Relaxed crystal structures

BaZn3Se4 (P3121), relaxed in r2SCAN+rVV10:
{"group": "P3_121", "cell": {"a": 6.614, "c": 16.135}, "sites": [["Ba", "3a", 0.5319, 0, "1/3"], ["Zn", "3b", 0.7236, 0, "5/6"], ["Zn", "6c", 0.6371, 0.0819, 0.0876], ["Se", "6c", 0.6703, 0.7917, 0.1705], ["Se", "6c", 0.9715, 0.4644, 0.0534]]}

Zn3WN4 (Pmn21), relaxed in r2SCAN+rVV10:
{"group": "Pmn2_1", "cell": {"a": 6.495, "b": 5.618, "c": 5.293}, "sites": [["Zn", "4b", 0.2487, 0.3327, 0.995], ["Zn", "2a", 0, 0.168, 0.4942], ["W", "2a", 0, 0.8301, -0.0059], ["N", "4b", 0.237, 0.6733, 0.878], ["N", "2a", 0, 0.1442, 0.8777], ["N", "2a", 0, 0.8294, 0.3452]]}

PbZn3S4 (I-42m), relaxed in r2SCAN+rVV10:
{"group": "I-42m", "cell": {"a": 5.735, "c": 10.945}, "sites": [["Pb", "2a", 0, 0, 0], ["Zn", "2b", 0, 0, 0.5], ["Zn", "4d", 0, 0.5, 0.25], ["S", "8i", 0.2858, 0.2858, 0.1418]]}

SrZn3S4 (I-42m), relaxed in r2SCAN+rVV10:
{"group": "I-42m", "cell": {"a": 6.339, "c": 8.298}, "sites": [["Sr", "2a", 0, 0, 0], ["Zn", "2b", 0, 0, 0.5], ["Zn", "4d", 0, 0.5, 0.25], ["S", "8i", 0.2901, 0.2901, 0.1576]]}

Zn3TeI4 (I-4m2), relaxed in r2SCAN+rVV10:
{"group": "I-4m2", "cell": {"a": 4.196, "c": 31.047}, "sites": [["Te", "2a", 0, 0, 0], ["Zn", "4f", 0, 0.5, 0.0498], ["Zn", "2c", 0, 0.5, 0.25], ["I", "4e", 0, 0, 0.3988], ["I", "4e", 0, 0, 0.199]]}

CdZn3S4 (I-42m), relaxed in r2SCAN+rVV10:
{"group": "I-42m", "cell": {"a": 5.494, "c": 10.936}, "sites": [["Cd", "2a", 0, 0, 0], ["Zn", "2b", 0, 0, 0.5], ["Zn", "4d", 0, 0.5, 0.25], ["S", "8i", 0.2651, 0.2651, 0.1315]]}
